Relaxed structures from a DFT study of Bi on Se's site in free-standing monolayer InSe

They can include metastable forms and reference structures, such as a clean host or a free molecule. Learned potentials proposed many of the starting structures, and made any amorphous part.

A slab (BiIn72Se71, charge +1), relaxed in HSE06:
144
Lattice="24.2335 0 0 -12.1167 20.9868 0 0 0 21" pbc="T T F"
Se 8.087 2.325 7.829
Se 12.117 2.324 7.819
Se 16.147 2.325 7.832
Se 6.064 5.833 7.83
Se 10.1 5.828 7.815
Se 14.134 5.828 7.816
Se 18.169 5.833 7.834
Se -4.038 9.339 7.83
Se 4.037 9.339 7.83
Se 8.078 9.33 7.815
Se 12.117 9.327 7.807
Se 16.156 9.33 7.816
Se -6.052 12.829 7.819
Se -2.017 12.825 7.841
Se 2.017 12.825 7.841
Se 6.052 12.829 7.819
Se 10.095 12.824 7.815
Se 14.138 12.824 7.815
Se -8.068 16.318 7.83
Se -4.038 16.325 7.841
Se 0 16.323 7.837
Se 4.039 16.326 7.842
Se 8.067 16.319 7.831
Se 12.117 16.317 7.832
Se -2.021 19.819 7.841
Se 2.022 19.82 7.843
Se 4.059 2.324 7.901
Se 20.175 2.325 7.909
Se -2.024 5.85 7.906
Se 2.023 5.851 7.902
Se 0 9.326 7.864
Se -10.081 19.807 7.904
Se -6.06 19.822 7.862
Se 6.06 19.822 7.866
Se 10.081 19.807 7.906
Se 0.001 2.332 8.058
In 8.09 0.002 9.102
In 12.117 0.001 9.09
In 16.143 0.003 9.105
In 2.087 3.536 9.137
In 6.111 3.519 9.102
In 10.11 3.502 9.074
In 14.123 3.502 9.075
In 18.121 3.52 9.107
In 22.151 3.535 9.14
In 0 7.027 9.149
In 4.084 7.031 9.103
In 8.095 7.005 9.074
In 12.117 7.001 9.067
In 16.138 7.006 9.077
In 20.15 7.032 9.106
In -2.028 10.503 9.103
In 2.028 10.503 9.103
In 6.068 10.503 9.074
In 10.101 10.491 9.066
In 14.132 10.491 9.067
In 18.165 10.503 9.075
In -4.04 13.991 9.089
In 0 13.996 9.095
In 4.04 13.991 9.09
In 8.075 13.978 9.074
In 12.117 13.971 9.075
In 16.159 13.978 9.074
In 10.089 17.432 9.105
In 14.145 17.433 9.105
In -6.054 17.477 9.102
In -2.016 17.487 9.095
In 2.016 17.487 9.095
In 6.054 17.477 9.105
In 12.117 20.911 9.139
In -8.051 20.971 9.147
In 8.05 20.971 9.151
In 8.101 -0.001 11.902
In 12.117 0 11.89
In 16.134 -0.001 11.906
In 6.178 3.525 11.897
In 10.128 3.504 11.874
In 14.106 3.504 11.875
In 18.055 3.526 11.901
In 0.001 7.034 11.942
In 8.108 7.013 11.874
In 12.117 7.004 11.866
In 16.125 7.013 11.877
In 4.123 7.085 11.897
In 20.11 7.085 11.9
In -2.03 10.513 11.904
In 2.03 10.513 11.903
In 6.08 10.517 11.874
In 10.104 10.489 11.866
In 14.129 10.489 11.866
In 18.154 10.517 11.875
In -4.039 13.991 11.89
In 0 13.999 11.893
In 4.039 13.991 11.89
In 8.068 13.961 11.874
In 12.117 13.956 11.875
In 16.165 13.961 11.874
In 10.062 17.372 11.899
In 14.172 17.371 11.899
In -6.046 17.469 11.902
In -2.013 17.485 11.893
In 2.013 17.485 11.894
In 6.047 17.47 11.905
In -8.044 20.968 11.941
In 8.046 20.967 11.945
In 2.298 3.658 11.984
In 21.936 3.658 11.99
In 12.118 20.666 11.988
Bi 0.002 2.332 12.947
Se 12.117 2.33 13.147
Se 10.11 5.833 13.13
Se 14.122 5.834 13.131
Se 8.088 9.337 13.13
Se 12.116 9.327 13.127
Se 16.145 9.337 13.131
Se -6.057 12.826 13.147
Se 6.057 12.826 13.146
Se 10.094 12.812 13.13
Se 14.14 12.812 13.131
Se 4.195 2.331 13.19
Se 8.143 2.329 13.164
Se 16.09 2.329 13.168
Se 20.038 2.331 13.193
Se 6.096 5.852 13.152
Se 18.137 5.852 13.156
Se -2.097 5.966 13.191
Se 2.097 5.964 13.19
Se -4.069 9.386 13.166
Se 0 9.362 13.17
Se 4.069 9.385 13.165
Se -2.019 12.838 13.152
Se 2.019 12.838 13.152
Se -8.042 16.268 13.165
Se -4.028 16.317 13.152
Se 0 16.323 13.154
Se 4.028 16.317 13.153
Se 8.043 16.268 13.166
Se 12.117 16.278 13.154
Se -10.018 19.686 13.191
Se 10.02 19.686 13.192
Se -6.028 19.803 13.169
Se -2.009 19.814 13.152
Se 2.008 19.814 13.153
Se 6.029 19.803 13.172

A slab (BiIn72Se71, charge -1), relaxed in HSE06:
144
Lattice="24.2335 0 0 -12.1167 20.9868 0 0 0 21" pbc="T T F"
Se 8.069 2.329 7.493
Se 12.116 2.328 7.476
Se 16.163 2.329 7.491
Se 6.049 5.824 7.496
Se 10.093 5.828 7.474
Se 14.139 5.828 7.473
Se 18.185 5.824 7.494
Se -4.032 9.322 7.491
Se 0 9.307 7.52
Se 4.032 9.321 7.493
Se 8.074 9.325 7.474
Se 12.116 9.327 7.465
Se 16.158 9.325 7.472
Se -6.055 12.827 7.476
Se -2.017 12.821 7.493
Se 2.018 12.82 7.494
Se 6.055 12.827 7.476
Se 10.097 12.829 7.473
Se 14.136 12.829 7.472
Se -8.079 16.332 7.491
Se -4.042 16.327 7.493
Se 0 16.323 7.491
Se 4.042 16.327 7.493
Se 8.079 16.331 7.491
Se 12.117 16.334 7.494
Se -6.076 19.831 7.52
Se -2.025 19.822 7.494
Se 2.024 19.822 7.493
Se 6.076 19.831 7.52
Se 4.002 2.342 7.574
Se 20.231 2.341 7.572
Se -2.009 5.793 7.574
Se 2.01 5.793 7.573
Se -10.123 19.848 7.574
Se 10.123 19.848 7.572
Se 0.001 2.332 7.681
In 12.117 0.001 8.739
In 10.094 3.495 8.73
In 14.139 3.494 8.729
In 8.07 6.991 8.732
In 12.116 6.994 8.72
In 16.163 6.991 8.73
In -6.054 10.492 8.728
In 6.054 10.492 8.73
In 10.096 10.494 8.72
In 14.137 10.494 8.719
In -8.077 13.995 8.728
In -4.039 13.991 8.739
In 0 13.99 8.744
In 4.04 13.991 8.739
In 8.076 13.995 8.729
In 12.116 14 8.73
In -2.021 17.49 8.745
In 2.021 17.49 8.744
In 4.026 0.008 8.814
In 8.07 0.002 8.756
In 16.163 0.003 8.754
In 20.208 0.008 8.813
In 6.049 3.494 8.766
In 18.185 3.494 8.763
In -4.031 6.989 8.765
In 0.001 6.981 8.814
In 4.031 6.989 8.765
In -2.018 10.486 8.754
In 2.018 10.485 8.756
In -10.099 17.499 8.765
In -6.064 17.494 8.755
In 6.064 17.494 8.754
In 10.099 17.499 8.764
In -0.001 -0.002 8.958
In -2.021 3.498 8.958
In 2.022 3.499 8.961
In 12.117 0 11.538
In 10.106 3.496 11.528
In 14.127 3.496 11.526
In 8.078 6.995 11.53
In 12.117 6.997 11.518
In 16.156 6.995 11.528
In -6.062 10.501 11.525
In 6.061 10.501 11.528
In 10.098 10.493 11.518
In 14.135 10.493 11.517
In -8.073 13.984 11.526
In -4.039 13.991 11.538
In 0 13.993 11.543
In 4.039 13.991 11.538
In 8.072 13.984 11.527
In 12.117 13.992 11.528
In -2.018 17.488 11.543
In 2.018 17.488 11.543
In 4.04 0 11.614
In 8.081 0.001 11.555
In 16.151 0.002 11.554
In 20.194 0 11.613
In 6.08 3.495 11.56
In 18.152 3.495 11.558
In -4.048 7.017 11.559
In 0 6.996 11.614
In 4.048 7.016 11.56
In -2.023 10.497 11.554
In 2.022 10.496 11.555
In -10.084 17.471 11.56
In -6.058 17.484 11.554
In 6.058 17.484 11.554
In 10.084 17.471 11.558
In -0.001 0.083 11.779
In -1.948 3.455 11.779
In 1.947 3.456 11.782
Se 8.118 2.333 12.805
Se 12.117 2.333 12.789
Se 16.115 2.333 12.803
Se 6.078 5.841 12.802
Se 10.105 5.833 12.777
Se 14.129 5.833 12.776
Se 18.155 5.841 12.801
Se 8.084 9.333 12.777
Se 12.117 9.327 12.772
Se 16.149 9.332 12.775
Se -4.061 9.362 12.803
Se -0.001 9.365 12.821
Se 4.06 9.362 12.805
Se -6.06 12.824 12.787
Se -2.021 12.837 12.797
Se 2.021 12.837 12.797
Se 6.059 12.825 12.789
Se 10.096 12.817 12.776
Se 14.137 12.817 12.775
Se -8.058 16.287 12.804
Se -4.03 16.316 12.797
Se 0 16.323 12.797
Se 4.03 16.316 12.797
Se 8.059 16.287 12.804
Se 12.116 16.3 12.801
Se -6.026 19.801 12.822
Se -2.009 19.816 12.797
Se 2.009 19.817 12.797
Se 6.026 19.802 12.819
Se 4.139 2.325 12.861
Se 20.093 2.325 12.86
Se -2.064 5.92 12.859
Se 2.064 5.92 12.861
Se -10.042 19.737 12.859
Se 10.041 19.737 12.86
Bi -0.002 2.331 13.535

A slab (BiIn72Se71, charge -1), relaxed in HSE06:
144
Lattice="24.2335 0 0 -12.1167 20.9868 0 0 0 21" pbc="T T F"
Se 8.069 2.329 7.49
Se 12.117 2.329 7.475
Se 16.164 2.329 7.49
Se 6.049 5.824 7.497
Se 10.094 5.828 7.472
Se 14.14 5.828 7.472
Se 18.185 5.824 7.497
Se -4.032 9.321 7.49
Se 0 9.305 7.52
Se 4.032 9.321 7.49
Se 8.075 9.325 7.472
Se 12.117 9.327 7.465
Se 16.159 9.325 7.472
Se -6.056 12.827 7.474
Se -2.018 12.819 7.489
Se 2.018 12.819 7.489
Se 6.056 12.827 7.475
Se 10.098 12.829 7.472
Se 14.136 12.829 7.472
Se -8.08 16.332 7.49
Se -4.043 16.327 7.489
Se 0 16.323 7.485
Se 4.043 16.327 7.489
Se 8.08 16.332 7.49
Se 12.117 16.334 7.497
Se -6.078 19.832 7.52
Se -2.025 19.823 7.489
Se 2.025 19.823 7.489
Se 6.077 19.832 7.52
Se 4.001 2.342 7.576
Se 20.233 2.342 7.577
Se -2.009 5.792 7.577
Se 2.009 5.792 7.576
Se -10.125 19.849 7.577
Se 10.125 19.849 7.577
Se 0 2.332 7.687
In 12.117 0.001 8.735
In 10.094 3.495 8.728
In 14.14 3.495 8.728
In 8.071 6.991 8.731
In 12.117 6.994 8.719
In 16.163 6.991 8.732
In -6.054 10.492 8.728
In 6.054 10.492 8.728
In 10.096 10.494 8.719
In 14.138 10.494 8.719
In -8.077 13.996 8.728
In -4.039 13.991 8.735
In 0 13.989 8.739
In 4.039 13.991 8.735
In 8.077 13.996 8.728
In 12.117 14 8.731
In -2.021 17.49 8.739
In 2.021 17.49 8.739
In 4.025 0.008 8.818
In 8.07 0.003 8.753
In 16.163 0.003 8.754
In 20.208 0.008 8.818
In 6.049 3.494 8.766
In 18.184 3.494 8.766
In -4.031 6.989 8.766
In 0 6.98 8.818
In 4.031 6.99 8.766
In -2.018 10.485 8.753
In 2.018 10.485 8.754
In -10.099 17.499 8.766
In -6.065 17.494 8.753
In 6.065 17.494 8.754
In 10.098 17.499 8.766
In -2.021 3.499 8.962
In 2.022 3.499 8.962
In -12.117 20.984 8.962
In 12.117 0 11.534
In 10.105 3.496 11.526
In 14.128 3.496 11.526
In 8.078 6.995 11.53
In 12.117 6.996 11.517
In 16.156 6.995 11.53
In -6.061 10.501 11.526
In 6.061 10.501 11.526
In 10.098 10.493 11.517
In 14.136 10.493 11.517
In -8.073 13.985 11.526
In -4.039 13.991 11.534
In 0 13.993 11.538
In 4.039 13.991 11.534
In 8.073 13.985 11.526
In 12.117 13.992 11.53
In -2.018 17.488 11.538
In 2.018 17.488 11.538
In 4.038 0 11.618
In 8.082 0.002 11.553
In 16.152 0.002 11.553
In 20.196 0 11.618
In 6.08 3.495 11.56
In 18.154 3.494 11.56
In -4.047 7.016 11.561
In 0 6.995 11.618
In 4.047 7.016 11.56
In -2.023 10.496 11.553
In 2.023 10.496 11.553
In -10.083 17.472 11.561
In -6.058 17.485 11.553
In 6.058 17.485 11.553
In 10.084 17.472 11.56
In 0 0.083 11.781
In -1.947 3.456 11.782
In 1.947 3.456 11.781
Se 8.119 2.332 12.804
Se 12.117 2.332 12.785
Se 16.115 2.332 12.804
Se 6.078 5.841 12.802
Se 10.105 5.833 12.776
Se 14.129 5.832 12.776
Se 18.156 5.841 12.802
Se 8.084 9.333 12.776
Se 12.117 9.327 12.771
Se 16.149 9.333 12.776
Se -4.06 9.362 12.804
Se 0 9.367 12.82
Se 4.06 9.363 12.804
Se -6.058 12.825 12.785
Se -2.021 12.837 12.793
Se 2.021 12.837 12.793
Se 6.059 12.825 12.785
Se 10.096 12.817 12.776
Se 14.138 12.817 12.776
Se -8.058 16.288 12.804
Se -4.029 16.316 12.793
Se 0 16.323 12.791
Se 4.029 16.316 12.793
Se 8.058 16.288 12.804
Se 12.117 16.3 12.802
Se -6.024 19.801 12.82
Se -2.008 19.816 12.793
Se 2.009 19.816 12.794
Se 6.025 19.801 12.82
Se 4.14 2.325 12.863
Se 20.094 2.325 12.864
Se -2.064 5.92 12.864
Se 2.065 5.921 12.864
Se -10.041 19.737 12.863
Se 10.041 19.736 12.864
Bi 0.001 2.332 13.535

A slab (BiIn72Se71, charge +2, net moment 1 μB), relaxed in r2SCAN+rVV10:
144
Lattice="24.0428 0 0 -12.0214 20.8217 0 0 0 21" pbc="T T F"
Se 19.925 2.239 7.444
Se 0.077 2.322 7.432
Se -1.96 5.782 7.53
Se 12.016 2.292 7.604
Se 15.976 2.282 7.57
Se 2.049 5.785 7.615
Se 6.069 5.81 7.645
Se 10.068 5.792 7.623
Se 14.051 5.783 7.622
Se 18.029 5.776 7.614
Se 0.003 9.244 7.615
Se 4.026 9.304 7.577
Se 8.049 9.292 7.604
Se 12.052 9.272 7.636
Se 1.982 12.701 7.644
Se 6.018 12.741 7.616
Se 10.041 12.745 7.637
Se -4.031 16.168 7.649
Se -0.038 16.163 7.637
Se 3.966 16.162 7.622
Se 8.006 16.197 7.619
Se 12.029 16.206 7.645
Se -6.02 19.641 7.628
Se -2.026 19.634 7.625
Se 1.952 19.632 7.605
Se 5.94 19.617 7.563
Se -10.028 19.667 7.613
Se 9.987 19.66 7.566
Se 3.999 2.32 7.687
Se 8.035 2.294 7.672
Se -4.005 9.236 7.682
Se 16.041 9.257 7.661
Se -6.022 12.707 7.688
Se -2.025 12.698 7.652
Se 14.038 12.734 7.669
Se -8.037 16.197 7.679
In 22.008 3.371 8.54
In 24.01 0.05 8.768
In 17.987 3.426 8.812
In -3.96 6.876 8.811
In 4.047 7.006 8.838
In 7.943 20.78 8.805
In 1.965 3.483 8.904
In 6.034 3.486 8.869
In 10.059 3.48 8.893
In 14.009 3.461 8.881
In 0.032 6.935 8.859
In 16.031 6.943 8.915
In 8.091 6.993 8.879
In 12.066 6.961 8.905
In -1.982 10.398 8.927
In 2.012 10.391 8.907
In 6.037 10.432 8.884
In 10.05 10.433 8.908
In 14.039 10.422 8.939
In -4.013 13.867 8.945
In -0.02 13.859 8.92
In 3.997 13.856 8.901
In 8.022 13.886 8.897
In 12.033 13.895 8.93
In -6.016 17.334 8.933
In -2.029 17.327 8.92
In 1.966 17.327 8.896
In 5.973 17.323 8.872
In 10.008 17.358 8.878
In 14.009 17.373 8.935
In -8.015 20.789 8.893
In -4.014 20.775 8.911
In -0.028 20.803 8.896
In 3.957 20.791 8.858
In 18.027 10.401 8.962
In -8.016 13.886 8.962
In 21.845 3.079 11.287
In 23.83 0.228 11.557
In 17.932 3.422 11.596
In 0.118 6.86 11.638
In 19.95 6.876 11.619
In 4.134 7.062 11.615
In 7.881 20.735 11.598
In 3.937 20.787 11.646
In 3.97 0.008 11.672
In 1.962 3.51 11.717
In 6.06 3.512 11.67
In 10.062 3.484 11.681
In 13.997 3.458 11.667
In 16.03 6.94 11.705
In 8.123 7.007 11.667
In 12.076 6.965 11.692
In -1.979 10.357 11.708
In 2.007 10.36 11.699
In 10.059 10.444 11.695
In 14.044 10.427 11.728
In 6.054 10.454 11.671
In -0.026 13.844 11.708
In 3.988 13.842 11.689
In -4.012 13.86 11.731
In 8.027 13.898 11.686
In 12.035 13.914 11.72
In -6.032 17.348 11.718
In -2.037 17.326 11.707
In 1.959 17.321 11.684
In 5.958 17.307 11.659
In 10.003 17.373 11.665
In 13.957 17.459 11.725
In -4.035 20.785 11.7
In -0.041 20.802 11.683
In 18.038 10.382 11.751
In -8.026 13.911 11.752
Se 19.931 2.245 12.849
Se -1.654 5.209 12.849
Se 8.032 2.316 12.909
Se 15.987 2.278 12.933
Se 4.024 2.354 12.872
Se 6.091 5.837 12.878
Se 2.186 5.867 12.887
Se 3.967 16.16 12.948
Se 8 16.226 12.938
Se 5.93 19.62 12.931
Se 9.956 19.733 12.889
Se -10.209 19.905 12.892
Se 12.019 2.295 12.968
Se 18.055 5.7 12.951
Se 10.071 5.795 12.952
Se 14.052 5.759 12.973
Se -3.959 9.117 12.973
Se 0 9.137 12.964
Se 16.036 9.229 13.014
Se 4.065 9.303 12.971
Se 8.048 9.293 12.963
Se 12.04 9.263 12.988
Se -6.015 12.706 13.012
Se -2.015 12.662 12.993
Se 1.983 12.674 12.962
Se 6.026 12.748 12.964
Se 14.02 12.74 13.012
Se 10.027 12.754 12.975
Se -4.037 16.18 13
Se -0.033 16.162 12.973
Se -8.077 16.268 12.992
Se 11.99 16.25 12.984
Se -2.035 19.647 12.979
Se 1.959 19.639 12.953
Se -6.07 19.679 12.977
Bi -0.222 2.832 13.568

A slab (BiIn72Se71, charge +2, net moment 1 μB), relaxed in rev-vdW-DF2:
144
Lattice="24.2958 0 0 -12.1479 21.0408 0 0 0 21" pbc="T T F"
Se 20.132 2.266 7.418
Se 0.089 2.35 7.401
Se 16.145 2.312 7.542
Se -1.976 5.854 7.499
Se 4.066 9.403 7.55
Se 6.005 19.831 7.538
Se 10.093 19.873 7.543
Se 4.038 2.349 7.641
Se 8.115 2.322 7.637
Se 12.143 2.321 7.579
Se 2.068 5.844 7.587
Se 14.195 5.848 7.592
Se 18.209 5.839 7.584
Se 6.128 5.871 7.604
Se 10.17 5.857 7.598
Se 0.002 9.342 7.592
Se 8.13 9.392 7.576
Se 12.175 9.373 7.606
Se 16.207 9.36 7.632
Se -2.048 12.834 7.628
Se 2.002 12.837 7.619
Se 6.079 12.878 7.586
Se 10.144 12.882 7.608
Se 14.185 12.872 7.641
Se -4.076 16.342 7.624
Se -0.039 16.338 7.614
Se 4.008 16.337 7.598
Se -8.121 16.372 7.649
Se 8.089 16.371 7.594
Se 12.156 16.381 7.62
Se -2.048 19.846 7.599
Se 1.974 19.844 7.577
Se -10.13 19.881 7.589
Se -6.086 19.853 7.6
Se -4.05 9.346 7.654
Se -6.087 12.847 7.658
In 22.248 3.41 8.501
In -0.029 0.058 8.757
In 18.175 3.465 8.803
In -4.006 6.955 8.774
In 4.09 7.076 8.821
In 3.999 21.017 8.845
In 8.029 21.003 8.798
In 1.999 3.522 8.908
In 6.089 3.525 8.853
In 10.156 3.517 8.877
In 14.156 3.502 8.868
In 0.041 7.01 8.855
In 12.188 7.038 8.889
In 16.192 7.022 8.902
In 8.164 7.065 8.862
In -2.001 10.51 8.919
In 2.034 10.502 8.896
In 6.096 10.543 8.869
In 10.151 10.544 8.892
In 14.182 10.535 8.924
In 18.211 10.519 8.949
In -8.102 14.038 8.948
In -4.057 14.018 8.933
In -0.021 14.008 8.907
In 4.038 14.004 8.887
In 8.104 14.033 8.883
In 12.156 14.043 8.914
In -6.082 17.525 8.921
In -2.053 17.515 8.907
In 1.987 17.516 8.883
In 6.036 17.512 8.859
In 10.113 17.545 8.865
In -10.137 17.563 8.921
In -8.097 21.025 8.883
In -4.06 21.003 8.896
In -0.028 21.026 8.882
In 22.085 3.118 11.276
In 24.088 0.249 11.573
In 18.124 3.463 11.609
In 20.141 6.968 11.612
In 4.175 7.13 11.619
In 7.97 20.962 11.612
In 4.013 0.021 11.684
In 1.98 3.538 11.745
In 10.16 3.521 11.688
In 14.146 3.5 11.676
In 6.113 3.55 11.673
In 0.122 6.925 11.657
In 12.198 7.042 11.698
In 16.191 7.019 11.713
In 8.195 7.078 11.673
In -2.002 10.467 11.722
In 2.027 10.469 11.71
In 14.186 10.54 11.734
In 6.113 10.565 11.677
In 10.159 10.554 11.701
In -4.057 14.011 11.741
In -0.026 13.992 11.718
In 4.03 13.99 11.698
In 8.108 14.045 11.693
In 12.158 14.062 11.726
In -6.098 17.538 11.728
In -2.062 17.515 11.716
In 1.979 17.51 11.692
In 6.022 17.496 11.668
In -10.188 17.648 11.734
In 10.107 17.561 11.674
In -4.08 21.012 11.708
In -0.041 21.026 11.691
In 3.979 21.013 11.655
In 18.219 10.501 11.76
In -8.113 14.063 11.76
Se 8.111 2.346 12.933
Se 20.151 2.28 12.866
Se 4.071 2.381 12.917
Se -1.664 5.253 12.878
Se 2.214 5.929 12.916
Se 6.15 5.898 12.906
Se 10.065 19.943 12.911
Se -10.311 20.114 12.916
Se 12.144 2.324 12.986
Se 16.156 2.308 12.957
Se 14.194 5.825 12.996
Se 18.239 5.769 12.972
Se 10.171 5.86 12.968
Se -4.011 9.225 12.997
Se -0.002 9.235 12.99
Se 16.198 9.332 13.036
Se 4.107 9.399 12.991
Se 8.128 9.391 12.982
Se 12.162 9.364 13.009
Se -6.081 12.847 13.038
Se -2.037 12.801 13.015
Se 2.004 12.81 12.985
Se 6.087 12.883 12.986
Se 10.129 12.889 12.995
Se 14.164 12.877 13.032
Se -0.033 16.337 12.993
Se 4.009 16.335 12.967
Se -8.161 16.442 13.017
Se -4.081 16.355 13.023
Se 8.083 16.398 12.958
Se 12.116 16.423 13.001
Se 5.993 19.833 12.953
Se -6.132 19.89 13.001
Se -2.057 19.86 12.999
Se 1.98 19.852 12.975
Bi -0.229 2.867 13.599

A slab (BiIn72Se71, charge +1), relaxed in r2SCAN+rVV10:
144
Lattice="24.0428 0 0 -12.0214 20.8217 0 0 0 21" pbc="T T F"
Se 19.942 2.242 7.455
Se 0.11 2.336 7.466
Se -1.942 5.78 7.546
Se 4.027 2.335 7.618
Se 8.028 2.308 7.615
Se 12.012 2.299 7.605
Se 15.984 2.284 7.572
Se 2.076 5.781 7.604
Se 6.081 5.795 7.567
Se 10.066 5.789 7.607
Se 14.056 5.786 7.626
Se 18.045 5.779 7.63
Se 0.014 9.242 7.615
Se 4.039 9.29 7.581
Se 8.058 9.278 7.606
Se 12.06 9.27 7.638
Se -2.016 12.699 7.65
Se 1.992 12.704 7.632
Se 6.027 12.746 7.604
Se 10.049 12.749 7.632
Se -0.031 16.166 7.631
Se 3.975 16.165 7.605
Se 8.014 16.202 7.604
Se 12.04 16.213 7.643
Se -2.031 19.645 7.631
Se 1.958 19.633 7.603
Se 5.95 19.618 7.561
Se -10.009 19.684 7.633
Se -6.017 19.66 7.631
Se 9.998 19.664 7.567
Se -3.994 9.23 7.697
Se 16.051 9.259 7.666
Se -6.013 12.709 7.694
Se 14.046 12.738 7.672
Se -8.029 16.205 7.688
Se -4.028 16.174 7.656
In 22.032 3.368 8.558
In -0.022 0.057 8.78
In 17.997 3.422 8.817
In -3.937 6.87 8.83
In 4.097 6.974 8.834
In 7.954 20.776 8.809
In 4.025 0.028 8.898
In 8.004 0.003 8.908
In 2.044 3.487 8.929
In 6.041 3.498 8.875
In 10.026 3.476 8.887
In 14.006 3.458 8.878
In 0.074 6.926 8.856
In 16.036 6.942 8.919
In 8.066 6.96 8.871
In 12.05 6.951 8.9
In -1.964 10.4 8.929
In 2.03 10.391 8.897
In 6.047 10.432 8.872
In 10.05 10.432 8.902
In 14.043 10.424 8.939
In -4.001 13.872 8.946
In -0.006 13.862 8.916
In 4.006 13.86 8.892
In 8.027 13.892 8.891
In 12.036 13.903 8.929
In -2.02 17.338 8.918
In 1.978 17.324 8.891
In 5.981 17.319 8.867
In -10.028 17.388 8.941
In -6.01 17.362 8.936
In 10.012 17.359 8.876
In -0.027 20.81 8.891
In 3.965 20.79 8.855
In -6.005 10.402 8.967
In -8.009 13.893 8.966
In 21.848 3.077 11.303
In 23.827 0.237 11.566
In 17.937 3.414 11.599
In 0.155 6.854 11.635
In 19.988 6.851 11.639
In 4.176 7.026 11.608
In 7.886 20.73 11.601
In 3.94 20.783 11.642
In 7.982 0.01 11.696
In 3.987 0.07 11.678
In 2.012 3.512 11.738
In 6.057 3.521 11.659
In 10.025 3.479 11.672
In 13.989 3.456 11.663
In 16.036 6.938 11.707
In 8.091 6.971 11.657
In 12.058 6.955 11.687
In -1.964 10.359 11.708
In 2.023 10.361 11.688
In 10.057 10.442 11.687
In 14.048 10.429 11.727
In 6.064 10.454 11.658
In -0.013 13.846 11.702
In 3.996 13.845 11.678
In -4.001 13.866 11.731
In 8.031 13.903 11.676
In 12.038 13.922 11.717
In -2.029 17.336 11.704
In 1.968 17.317 11.677
In 5.963 17.301 11.653
In -6.027 17.375 11.719
In 10.002 17.373 11.661
In -10.082 17.479 11.731
In -0.041 20.808 11.677
In -5.994 10.38 11.755
In -8.02 13.919 11.753
Se -1.634 5.217 12.85
Se 19.928 2.24 12.857
Se 15.983 2.276 12.928
Se 6.099 5.824 12.943
Se 2.211 5.885 12.905
Se 4.078 9.293 12.946
Se 8.052 9.279 12.942
Se 8.003 16.224 12.943
Se 1.959 19.637 12.945
Se 5.93 19.614 12.93
Se 9.955 19.724 12.894
Se -10.196 19.926 12.887
Se 8.024 2.332 12.955
Se 12.008 2.301 12.956
Se 4.062 2.371 12.952
Se 18.061 5.697 12.951
Se 10.064 5.791 12.954
Se 14.051 5.761 12.964
Se -3.946 9.113 12.971
Se 0.015 9.14 12.957
Se 16.042 9.23 13.014
Se 12.043 9.261 12.978
Se -6.006 12.708 13.01
Se -2.004 12.666 12.992
Se 1.995 12.675 12.958
Se 6.032 12.749 12.955
Se 14.024 12.744 13.01
Se 10.03 12.756 12.969
Se -4.032 16.187 12.993
Se -0.026 16.164 12.97
Se 3.974 16.159 12.951
Se -8.07 16.277 12.989
Se 11.994 16.256 12.985
Se -6.064 19.697 12.978
Se -2.04 19.658 12.966
Bi -0.184 2.824 13.545
